Relaxed structures from a DFT study of In on Al's site near the interface of amorphous Al2O3 on amorphous InGaZn4O7

They can include metastable forms and reference structures, such as a clean host or a free molecule. Learned potentials proposed many of the starting structures, and made any amorphous part.

A periodic cell (Al51Ga11In12O155Zn44, charge +1, net moment 1 μB), relaxed in r2SCAN:
273
Lattice="11 0 0 0 11 0 0 0 25.5228" pbc="T T T"
O 2.179 0.309 0.052
Al 3.62 1.341 0.075
Zn 3.577 4.383 0.069
Zn 0.541 1.307 0.192
O 5.526 3.893 0.185
O 8.565 7.754 0.184
Al 10.676 4.576 0.373
Zn 2.277 6.937 0.357
Zn 10.524 7.906 0.44
Zn 5.093 8.64 0.386
Ga 6.651 0.501 0.513
O 7.008 9.731 0.592
In 7.56 5.82 0.664
O 3.213 8.824 0.803
Zn 8.623 2.308 1.422
O 6.016 7.204 1.449
O 2.996 5.593 1.463
O 3.969 1.866 1.73
O 10.424 1.554 1.841
O 6.884 1.365 2.123
O 7.766 3.987 2.071
O 0.87 7.607 2.104
In 7.756 8.458 2.124
O 10.845 4.476 2.169
In 5.713 3.194 2.275
Zn 4.469 6.512 2.389
Zn 1.352 5.711 2.586
O 8.7 6.612 2.589
Zn 2.37 8.878 2.626
Zn 10.724 10.89 2.776
O 9.552 9.362 2.964
Ga 3.054 0.946 3.059
O 1.68 10.663 3.063
Zn 0.328 2.768 3.173
O 4.875 4.869 3.337
Zn 10.482 7.668 3.526
In 8.95 4.818 3.639
O 3.808 7.901 3.638
O 6.969 9.604 3.664
Zn 6.323 0.617 3.843
O 2.155 2.417 3.82
O 4.406 10.971 3.839
O 5.506 2.49 4.378
Zn 5.281 8.949 4.42
O 1.958 5.478 4.456
Ga 8.675 10.023 4.603
O 10.195 3.357 4.726
In 3.416 3.848 4.657
O 10.305 0.17 4.786
Zn 5.736 5.761 4.839
O 0.945 8.373 4.862
O 9.957 6.31 5.049
Zn 2.626 7.309 5.096
Zn 1.063 10.329 5.142
O 7.563 5.022 5.273
O 7.706 0.458 5.361
O 6.35 7.392 5.584
Zn 4.31 0.527 5.704
In 0.382 4.829 5.746
O 8.92 8.653 5.812
Zn 9.449 1.584 5.898
Ga 8.133 6.867 5.907
In 6.461 3.24 6.143
O 4.655 4.64 6.089
O 2.455 0.225 6.179
O 5.118 9.773 6.184
O 1.847 3.578 6.631
In 10.758 7.958 6.594
O 3.316 7.763 6.856
Zn 6.682 10.813 6.905
O 5.418 1.458 7.034
Zn 1.53 1.652 6.983
O 8.202 2.475 7.134
Zn 5.374 8.201 7.256
O 0.609 6.179 7.415
Zn 2.779 9.614 7.437
O 0.778 9.48 7.505
O 10.711 1.492 7.555
O 8.748 6.884 7.723
Zn 4.682 5.095 7.962
O 6.279 4.054 8.189
Zn 2.362 6.803 8.221
O 6.73 9.549 8.394
Zn 9.74 2.881 8.53
Ga 1.993 3.83 8.493
O 5.608 6.743 8.479
Zn 4.242 1.193 8.565
Zn 0.048 10.863 8.619
O 2.559 2.104 8.849
Zn 7.017 2.349 8.758
Zn 7.314 5.629 8.829
Zn 10.262 5.735 8.91
O 3.871 10.295 8.912
O 3.123 5.128 9.095
In 8.39 8.5 9.147
O 8.802 4.485 9.303
O 0.397 4.001 9.363
O 9.496 10.179 9.65
O 5.71 1.424 9.893
O 2.374 7.722 9.859
O 8.58 2.06 10.046
Zn 5.683 10.234 10.045
O 10.415 7.175 10.199
O 1.169 10.976 10.235
Zn 5.504 7.262 10.343
O 7.511 7.057 10.362
In 2.842 9.603 10.691
Ga 8.555 0.393 10.803
In 2.152 1.709 10.955
Ga 1.054 7.274 11.035
Ga 8.416 3.689 11.077
Zn 3.448 5.132 11.217
O 4.787 8.835 11.197
Ga 5.407 2.524 11.337
O 6.603 3.944 11.289
Zn 0.392 4.378 11.328
O 7.151 10.391 11.301
O 3.694 3.206 11.424
Zn 10.79 10.018 11.388
O 3.531 0.332 11.735
Zn 8.946 6.919 11.687
O 9.597 4.948 11.79
O 4.959 6.141 11.877
O 1.657 5.744 11.98
O 1.165 8.82 12.027
O 0.708 2.652 12.125
O 9.759 0.433 12.177
O 9.307 8.664 12.506
Zn 6.462 5.308 12.752
O 8.438 2.672 12.854
Zn 4.792 7.846 12.947
Zn 7.69 9.606 12.986
O 5.65 1.695 13.073
Ga 10.162 2.012 13.103
Al 4.179 0.582 13.332
O 7.999 6.244 13.572
Zn 10.828 8.57 13.63
O 3.05 7.399 13.69
Zn 9.648 5.286 13.752
Al 1.951 6.036 13.948
Ga 7.111 2.462 14.107
Zn 1.562 2.69 14.133
Zn 4.309 3.263 14.086
O 0.171 6.684 14.14
O 6.382 8.335 14.084
O 3.18 1.653 14.208
O 2.717 4.417 14.185
O 4.388 10.051 14.194
O 6.183 4.111 14.324
O 0.129 1.326 14.445
O 10.526 3.767 14.359
O 7.235 10.68 14.578
O 0.904 9.656 14.769
Al 7.599 7.315 14.952
In 2.776 8.943 14.976
Al 5.835 9.787 15.225
Al 0.233 0.063 15.568
O 7.745 1.926 15.774
O 9.122 7.832 15.771
O 1.752 6.024 15.881
Al 8.054 0.219 16.016
O 4.325 5.723 16.018
Al 0.113 6.749 15.986
O 9.629 10.473 16.044
O 4.584 3.258 16.131
Al 10.737 3.786 16.087
Al 2.917 4.498 16.11
Al 5.882 4.806 16.057
O 1.478 3.272 16.23
O 6.817 6.406 16.214
O 5.314 0.169 16.539
O 10.08 5.428 16.565
O 6.406 8.927 16.689
O 3.237 8.344 16.839
O 0.934 0.531 17.023
O 7.373 4.184 16.996
Al 9.734 8.973 16.973
Al 4.832 1.804 17.099
O 0.332 8.18 17.088
O 9.829 2.878 17.231
Al 1.617 2.005 17.492
Al 7.933 2.558 17.542
Al 3.548 6.506 17.472
Al 8.554 5.369 17.552
O 7.674 0.064 17.764
Al 6.425 7.469 17.798
O 3.279 1.552 17.931
O 3.033 4.735 17.901
Al 1.86 8.58 18.009
Al 6.041 10.254 17.982
O 6.139 2.361 18.215
O 5.06 6.518 18.464
O 7.8 6.619 18.563
O 2.407 7.101 18.708
O 9.437 9.433 18.668
O 1.081 2.93 18.896
O 2.202 10.056 18.866
O 8.774 1.917 19.104
Al 10.195 3.071 19.102
O 9.179 4.58 19.1
O 5.938 8.819 19.069
Al 8.902 0.15 19.245
O 5.063 0.142 19.329
Al 3.305 0.37 19.258
Al 2.474 4.155 19.439
Al 5.719 3.109 19.738
O 3.912 3.126 20.099
O 6.465 4.691 20.088
O 1.15 5.245 20.119
Al 5.204 5.931 20.125
O 0.725 8.422 20.081
Al 9.987 8.511 20.06
Al 8.194 5.623 20.164
O 10.653 0.248 20.27
Al 2.051 6.9 20.401
Al 1.167 10.16 20.432
O 9.342 6.994 20.479
Al 5.02 8.652 20.584
O 7.73 10.808 20.572
O 3.584 5.595 20.696
O 2.424 0.458 20.806
Al 6.077 0.356 20.863
O 10.544 3.009 20.948
O 3.293 8.336 21.01
O 5.859 2.073 21.162
O 5.854 7.179 21.214
Al 0.592 4.312 21.466
Al 10.732 1.414 21.685
O 9.518 9.186 21.654
O 5.275 9.999 21.672
Al 4.192 2.649 21.861
O 8.386 5.544 22.042
O 2.216 3.718 22.102
O 1.822 6.632 22.183
Al 9.028 7.295 22.203
Al 8.39 10.48 22.237
O 0.95 10.053 22.358
O 9.219 1.125 22.53
Al 2.34 0.317 22.597
Al 3.299 5.334 22.555
O 3.94 1.155 22.8
O 4.712 4.084 22.84
Al 2.966 8.078 22.782
O 6.826 0.321 23.021
O 1.041 1.596 22.983
O 10.801 4.784 22.996
O 7.634 7.937 23.023
Al 5.971 7.229 23.103
O 4.205 6.839 23.202
O 10.432 7.489 23.299
O 7.553 3.379 23.41
Al 8.96 4.572 23.357
Al 10.611 9.31 23.384
Al 5.062 10.58 23.401
O 3.245 9.852 23.52
Al 7.892 1.658 23.561
Al 0.807 6.347 23.687
Al 1.64 3.252 23.822
O 8.963 9.949 23.906
Al 6.043 4.215 24.01
O 2.281 5.09 24.129
O 5.755 8.875 24.107
O 6.533 5.882 24.224
O 1.924 7.87 24.256
Al 7.702 8.892 24.565
O 3.017 2.73 24.802
Al 2.119 9.569 25.044
O 5.046 0.41 25.109
O 0.392 3.153 25.149
O 9.072 4.73 25.143
O 0.292 9.556 25.101
O 8.026 1.476 25.287
O 0.34 6.141 25.458

A periodic cell (Al51Ga11In12O155Zn44, charge +2), relaxed in r2SCAN:
273
Lattice="11 0 0 0 11 0 0 0 25.5228" pbc="T T T"
O 2.209 0.282 0.108
Al 3.645 1.312 0.112
Zn 3.641 4.323 0.149
Zn 0.562 1.284 0.19
O 5.582 3.878 0.214
Zn 2.431 6.832 0.195
O 8.623 7.781 0.205
Al 10.71 4.593 0.384
Zn 5.128 8.645 0.371
Ga 6.676 0.505 0.513
Zn 10.591 7.921 0.455
O 7.041 9.737 0.596
In 7.61 5.845 0.674
O 3.237 8.774 0.77
Zn 8.655 2.304 1.417
O 3.03 5.598 1.478
O 6.044 7.222 1.454
O 10.45 1.552 1.846
O 4.011 1.855 1.758
O 6.923 1.354 2.129
O 7.81 3.986 2.07
O 0.84 7.642 2.127
In 7.777 8.477 2.134
O 10.867 4.502 2.18
In 5.768 3.191 2.292
Zn 4.503 6.524 2.396
Zn 1.366 5.769 2.553
O 8.69 6.621 2.61
Zn 2.38 8.862 2.577
Zn 10.738 10.896 2.785
O 9.559 9.377 2.997
Ga 3.068 0.944 3.071
O 1.701 10.651 3.071
Zn 0.342 2.789 3.165
O 4.895 4.865 3.341
Zn 10.482 7.675 3.55
In 8.962 4.823 3.645
O 3.816 7.911 3.635
O 6.981 9.624 3.685
Zn 6.344 0.617 3.848
O 2.166 2.416 3.827
O 4.421 10.978 3.868
O 5.57 2.477 4.374
O 1.957 5.5 4.446
Zn 5.287 8.953 4.42
In 3.402 3.877 4.637
Ga 8.695 10.026 4.626
O 10.204 3.361 4.731
O 10.323 0.18 4.803
Zn 5.743 5.765 4.844
O 0.948 8.383 4.894
O 9.953 6.327 5.062
Zn 2.631 7.328 5.091
Zn 1.096 10.335 5.11
O 7.568 5.028 5.279
O 7.729 0.464 5.389
O 6.349 7.396 5.592
Zn 4.31 0.521 5.727
In 0.387 4.844 5.74
Zn 9.454 1.588 5.904
Ga 8.136 6.869 5.915
O 8.916 8.666 5.851
In 6.47 3.248 6.135
O 4.655 4.627 6.081
O 2.454 0.217 6.198
O 5.131 9.772 6.191
O 1.839 3.581 6.629
In 10.761 7.972 6.613
O 3.322 7.774 6.862
Zn 6.689 10.806 6.916
O 5.424 1.456 7.049
Zn 1.517 1.656 6.967
O 8.203 2.478 7.136
Zn 5.367 8.197 7.261
O 0.604 6.182 7.42
Zn 2.757 9.609 7.461
O 10.701 1.495 7.555
O 0.779 9.46 7.573
O 8.726 6.871 7.736
Zn 4.667 5.08 7.955
O 6.274 4.049 8.182
Zn 2.361 6.8 8.217
O 6.704 9.538 8.403
Zn 9.729 2.885 8.539
Ga 1.972 3.827 8.491
O 5.588 6.733 8.481
Zn 4.22 1.2 8.565
Zn 0.026 10.87 8.625
Zn 6.989 2.335 8.747
Zn 7.291 5.628 8.832
O 2.534 2.099 8.852
Zn 10.239 5.733 8.893
O 3.852 10.301 8.93
O 3.112 5.119 9.089
In 8.377 8.492 9.154
O 8.78 4.489 9.31
O 0.373 4.002 9.358
O 9.471 10.182 9.645
O 5.684 1.419 9.898
O 2.376 7.712 9.861
O 8.547 2.057 10.028
Zn 5.655 10.234 10.044
O 10.383 7.17 10.191
Zn 5.473 7.266 10.344
O 1.137 10.979 10.251
O 7.481 7.055 10.366
In 2.811 9.6 10.705
Ga 8.524 0.396 10.79
In 2.129 1.711 10.96
Ga 1.029 7.265 11.006
Ga 8.377 3.682 11.074
Zn 3.423 5.135 11.207
O 4.767 8.843 11.202
Ga 5.375 2.523 11.338
O 6.562 3.952 11.277
Zn 0.361 4.377 11.323
O 7.129 10.375 11.286
O 3.664 3.209 11.428
Zn 10.756 10.021 11.393
Zn 8.919 6.905 11.683
O 3.492 0.325 11.755
O 9.565 4.937 11.79
O 4.919 6.162 11.88
O 1.631 5.746 11.967
O 1.128 8.81 11.999
O 0.681 2.655 12.126
O 9.723 0.434 12.167
O 9.285 8.666 12.486
Zn 6.426 5.32 12.736
O 8.39 2.649 12.815
Zn 4.744 7.869 12.964
Zn 7.663 9.606 12.981
O 5.604 1.697 13.073
Ga 10.124 2.019 13.104
Al 4.142 0.562 13.354
O 7.972 6.251 13.556
Zn 10.809 8.53 13.606
O 3.01 7.41 13.715
Zn 9.607 5.266 13.754
Al 1.911 6.035 13.927
Ga 7.073 2.471 14.085
Zn 1.541 2.669 14.11
Zn 4.283 3.262 14.068
O 0.121 6.65 14.117
O 6.362 8.344 14.079
O 3.159 1.646 14.235
O 2.688 4.416 14.164
O 4.343 10.027 14.223
O 10.438 3.711 14.345
O 6.158 4.129 14.307
O 0.116 1.289 14.412
O 7.197 10.701 14.55
O 0.887 9.601 14.737
Al 7.569 7.313 14.945
In 2.75 8.905 15.084
Al 5.817 9.797 15.226
Al 0.201 0.003 15.513
O 7.717 1.947 15.737
O 9.105 7.794 15.757
O 1.701 6.006 15.851
Al 8.038 0.241 15.977
O 4.29 5.726 16.038
Al 0.065 6.738 15.976
O 9.588 10.444 15.995
O 4.571 3.271 16.101
Al 10.684 3.737 16.071
Al 2.86 4.513 16.073
Al 5.862 4.803 16.052
O 1.435 3.244 16.192
O 6.745 6.425 16.196
O 5.291 0.176 16.537
O 10.057 5.386 16.535
O 6.445 8.96 16.688
O 3.161 8.297 16.939
O 0.929 0.439 16.966
O 7.366 4.189 16.991
Al 9.694 8.959 16.958
Al 4.81 1.819 17.076
O 0.283 8.151 17.1
O 9.793 2.821 17.229
Al 1.583 1.926 17.406
Al 7.886 2.529 17.539
Al 3.527 6.511 17.514
Al 8.568 5.342 17.561
O 7.656 0.18 17.734
Al 6.419 7.479 17.793
O 3.255 1.584 17.91
O 3.001 4.714 17.862
Al 6.047 10.29 17.983
O 6.094 2.401 18.2
Al 1.741 8.546 18.189
O 5.059 6.515 18.493
O 7.802 6.61 18.539
O 9.326 9.47 18.624
O 1.038 2.835 18.821
O 2.38 7.037 18.774
O 2.272 10.091 18.859
Al 10.175 3.046 19.108
O 9.242 4.601 19.095
O 5.936 8.838 19.053
Al 8.869 0.2 19.238
O 8.709 1.973 19.152
O 5.083 0.185 19.329
Al 3.33 0.414 19.259
Al 2.424 3.953 19.302
Al 5.712 3.129 19.745
O 0.659 8.591 19.858
Al 9.94 8.569 20.005
O 3.887 3.129 20.083
O 6.523 4.689 20.095
O 1.32 5.102 20.141
O 10.618 0.31 20.226
Al 8.249 5.624 20.163
Al 5.306 5.956 20.157
O 9.355 7.029 20.448
Al 1.139 10.25 20.36
Al 2.305 6.684 20.453
Al 5.047 8.668 20.585
O 7.714 10.826 20.565
O 2.398 0.543 20.785
O 3.753 5.611 20.839
Al 6.072 0.395 20.887
O 10.61 3.008 20.947
O 3.329 8.288 21.004
O 5.832 2.109 21.173
O 5.928 7.226 21.234
Al 0.701 4.254 21.509
O 9.515 9.207 21.627
Al 10.745 1.413 21.695
O 5.258 10.025 21.665
Al 4.149 2.682 21.885
O 8.459 5.55 22.031
O 2.314 3.669 22.193
O 1.861 6.582 22.186
Al 9.057 7.315 22.178
Al 8.393 10.501 22.222
O 0.938 10.088 22.29
O 9.224 1.139 22.516
Al 2.342 0.327 22.577
Al 3.396 5.329 22.652
O 3.938 1.159 22.803
Al 2.991 8.085 22.771
O 4.763 4.072 22.897
O 6.828 0.35 23
O 1.042 1.593 23.021
O 10.871 4.768 23.008
Al 6.013 7.252 23.127
O 7.685 7.923 23.058
O 4.242 6.876 23.263
O 10.464 7.505 23.26
O 7.603 3.397 23.416
Al 9.013 4.58 23.356
Al 10.629 9.329 23.355
Al 5.067 10.599 23.399
O 3.24 9.859 23.506
Al 7.907 1.672 23.555
Al 0.811 6.356 23.671
Al 1.678 3.239 23.884
O 8.984 9.973 23.887
Al 6.1 4.216 24.043
O 5.794 8.906 24.096
O 2.353 5.106 24.192
O 6.563 5.891 24.247
O 1.921 7.881 24.216
Al 7.753 8.904 24.576
O 3.045 2.709 24.856
Al 2.138 9.56 25.041
O 5.067 0.401 25.116
O 9.115 4.754 25.14
O 0.315 9.58 25.069
O 0.425 3.154 25.19
O 8.042 1.482 25.28
O 0.385 6.152 25.452

A periodic cell (Al51Ga11In12O155Zn44, charge +2), relaxed in r2SCAN:
273
Lattice="11 0 0 0 11 0 0 0 25.5228" pbc="T T T"
Al 3.622 1.339 0.035
Zn 3.546 4.351 0.05
Zn 0.565 1.327 0.181
O 5.492 3.842 0.177
O 8.582 7.75 0.205
Zn 2.295 6.916 0.33
Al 10.69 4.566 0.355
Zn 5.105 8.634 0.403
Ga 6.655 0.496 0.515
Zn 10.542 7.875 0.455
O 7.024 9.726 0.597
In 7.582 5.825 0.675
O 3.214 8.806 0.789
Zn 8.622 2.315 1.417
O 3.002 5.576 1.447
O 6.028 7.201 1.471
O 3.938 1.869 1.701
O 10.433 1.557 1.826
O 6.879 1.363 2.126
O 7.759 3.995 2.063
O 0.869 7.588 2.12
In 7.76 8.46 2.14
O 10.852 4.461 2.154
In 5.704 3.189 2.267
Zn 4.469 6.499 2.387
Zn 1.359 5.694 2.576
O 8.714 6.616 2.616
Zn 2.371 8.863 2.605
Zn 10.698 10.889 2.748
Ga 3.052 0.945 3.039
O 9.55 9.357 2.992
O 1.672 10.658 3.03
Zn 0.329 2.765 3.173
O 4.865 4.861 3.346
Zn 10.479 7.652 3.532
In 8.941 4.808 3.644
O 3.805 7.896 3.636
O 6.969 9.609 3.687
O 2.155 2.401 3.833
O 4.396 10.977 3.838
Zn 6.318 0.618 3.852
O 5.524 2.488 4.372
Zn 5.282 8.932 4.432
O 1.949 5.465 4.459
Ga 8.679 10.015 4.63
O 10.189 3.353 4.724
In 3.411 3.841 4.665
O 10.304 0.176 4.787
Zn 5.733 5.747 4.848
O 0.94 8.379 4.881
O 9.951 6.315 5.077
Zn 2.622 7.298 5.09
Zn 1.081 10.336 5.051
O 7.56 5.01 5.28
O 7.708 0.459 5.383
O 6.347 7.378 5.602
Zn 4.275 0.496 5.709
In 0.373 4.819 5.751
Zn 9.442 1.571 5.916
Ga 8.134 6.855 5.917
O 8.914 8.66 5.864
O 4.651 4.626 6.106
O 2.417 0.172 6.189
In 6.454 3.231 6.158
O 5.105 9.753 6.195
O 1.819 3.55 6.641
In 10.77 7.949 6.607
O 3.295 7.73 6.861
Zn 6.657 10.806 6.909
O 5.398 1.448 7.014
Zn 1.511 1.622 6.976
O 8.215 2.474 7.159
Zn 5.345 8.177 7.272
O 0.594 6.143 7.442
Zn 2.76 9.579 7.439
O 10.698 1.452 7.583
O 8.721 6.857 7.744
O 0.783 9.373 7.66
Zn 4.693 5.115 7.977
O 6.288 4.061 8.2
Zn 2.351 6.786 8.243
O 6.711 9.601 8.44
Ga 1.996 3.81 8.494
O 5.594 6.763 8.547
Zn 4.271 1.164 8.565
Zn 9.762 2.86 8.574
Zn 0.02 10.824 8.638
O 2.568 2.069 8.821
Zn 7.057 2.373 8.777
Zn 7.316 5.636 8.851
Zn 10.276 5.721 8.937
O 3.86 10.274 8.916
O 3.127 5.095 9.106
In 8.345 8.491 9.098
O 8.819 4.48 9.336
O 0.42 3.928 9.425
O 9.45 10.154 9.69
O 5.732 1.472 9.894
O 2.449 7.639 9.916
O 8.604 2.066 10.123
Zn 5.663 10.229 10.097
O 10.462 7.158 10.221
O 1.106 10.948 10.289
O 7.524 7.085 10.404
Zn 5.503 7.281 10.424
In 2.827 9.583 10.679
Ga 8.509 0.372 10.816
In 2.146 1.692 10.883
Ga 8.428 3.744 11.104
Ga 1.094 7.221 11.065
Zn 3.446 5.165 11.249
Ga 5.395 2.615 11.288
O 6.616 4.002 11.331
O 4.756 8.847 11.27
O 3.66 3.218 11.442
Zn 0.387 4.334 11.379
Zn 10.735 9.896 11.379
O 7.087 10.452 11.408
O 3.599 0.383 11.609
Zn 8.997 6.971 11.684
O 9.623 4.972 11.841
O 1.636 5.692 12.032
O 4.931 6.179 11.95
O 1.22 8.796 12.007
O 9.718 0.344 12.224
O 0.727 2.559 12.176
O 9.419 8.683 12.549
Zn 6.478 5.403 12.787
O 8.514 2.762 12.919
Ga 10.153 1.908 12.992
Zn 7.728 9.55 13.013
O 5.617 1.821 13.098
Zn 4.557 7.92 13.069
Al 4.261 0.585 13.19
O 8.054 6.285 13.606
Zn 0.063 8.723 13.712
Zn 9.773 5.485 13.782
O 2.926 7.337 13.761
Zn 1.643 2.808 14.03
Al 1.854 5.92 14.018
O 6.314 8.277 14.05
Ga 7.169 2.517 14.14
Zn 4.409 3.219 14.085
O 4.397 10.091 14.084
O 3.08 1.425 14.218
O 2.901 4.387 14.199
O 0.232 4.393 14.277
O 0.227 6.914 14.276
O 6.265 4.154 14.352
O 0.796 10.31 14.414
O 7.206 10.58 14.62
O 10.682 1.948 14.736
Al 7.568 7.356 14.963
Al 5.745 9.682 15.179
In 2.686 10.533 15.366
Al 10.994 0.413 15.495
O 7.705 1.879 15.804
O 8.938 8.054 15.807
Al 10.847 3.744 15.902
O 1.868 5.951 15.969
Al 7.933 0.157 16.076
O 4.614 3.193 16.1
Al 3.013 4.43 16.115
Al 5.972 4.815 16.059
O 4.396 5.676 16.115
Al 0.29 6.725 16.067
O 1.587 3.254 16.207
O 6.869 6.397 16.235
O 9.616 10.646 16.201
O 5.25 0.165 16.515
O 10.099 5.466 16.481
O 3.119 8.972 16.541
O 1.23 0.604 16.676
O 6.193 8.851 16.687
O 7.441 4.186 16.966
O 0.354 8.251 17.009
Al 9.748 9.036 16.966
Al 4.905 1.8 17.14
O 9.93 2.938 17.153
Al 1.721 2.059 17.494
Al 8.024 2.594 17.498
Al 8.614 5.394 17.515
Al 3.622 6.271 17.612
Al 6.45 7.437 17.811
Al 1.947 8.726 17.796
O 7.582 10.916 17.801
O 3.34 1.54 17.957
O 3.09 4.604 17.975
Al 5.941 10.168 17.966
O 6.217 2.357 18.22
O 5.128 6.447 18.518
O 7.842 6.605 18.573
O 2.515 7.253 18.555
O 9.496 9.421 18.683
O 2.079 10.136 18.833
O 1.125 2.865 18.923
O 8.867 1.848 18.963
Al 10.255 3.064 19.046
O 9.204 4.549 19.054
O 5.957 8.767 19.093
Al 8.882 0.095 19.225
O 5.044 0.092 19.33
Al 3.292 0.352 19.286
Al 2.551 4.127 19.583
Al 5.795 3.067 19.756
O 1.163 5.297 20.021
O 3.99 3.054 20.148
O 6.526 4.644 20.108
O 0.751 8.393 20.131
Al 10.016 8.47 20.066
Al 8.241 5.589 20.152
Al 5.267 5.875 20.18
O 10.662 0.252 20.291
Al 2.035 6.976 20.305
O 9.414 6.934 20.487
Al 1.146 10.152 20.457
O 3.602 5.544 20.631
Al 5.053 8.6 20.601
O 7.757 10.801 20.578
Al 6.095 0.29 20.844
O 2.453 0.398 20.835
O 10.527 3.05 20.904
O 3.318 8.308 20.964
O 5.955 2.014 21.167
O 5.888 7.138 21.242
Al 0.54 4.407 21.398
O 9.508 9.152 21.639
Al 10.73 1.456 21.661
O 5.311 9.949 21.681
Al 4.331 2.578 21.882
O 2.155 3.783 22.002
O 8.37 5.534 22.035
O 1.832 6.622 22.122
Al 9.037 7.283 22.202
Al 8.425 10.48 22.241
O 0.957 10.035 22.387
O 9.231 1.139 22.529
Al 3.28 5.317 22.508
Al 2.352 0.301 22.616
Al 2.972 8.053 22.747
O 3.983 1.115 22.802
O 4.722 4.061 22.821
O 1.063 1.612 22.928
O 6.853 0.283 23.048
O 10.781 4.804 22.965
Al 5.982 7.206 23.131
O 7.651 7.904 23.053
O 4.21 6.81 23.162
O 10.441 7.477 23.297
O 7.545 3.369 23.419
Al 8.949 4.57 23.355
Al 10.632 9.287 23.407
Al 5.089 10.538 23.41
O 3.268 9.819 23.5
Al 7.897 1.648 23.566
Al 1.628 3.256 23.747
Al 0.819 6.34 23.659
O 8.993 9.937 23.905
Al 6.035 4.199 24.027
O 2.279 5.072 24.082
O 5.764 8.845 24.123
O 1.94 7.843 24.224
O 6.522 5.862 24.256
Al 7.725 8.884 24.574
O 3.007 2.714 24.735
Al 2.132 9.544 25.022
O 5.05 0.386 25.113
O 0.394 3.152 25.102
O 9.08 4.731 25.139
O 0.311 9.513 25.122
O 8.033 1.469 25.293
O 0.366 6.127 25.444
O 2.182 0.301 25.505
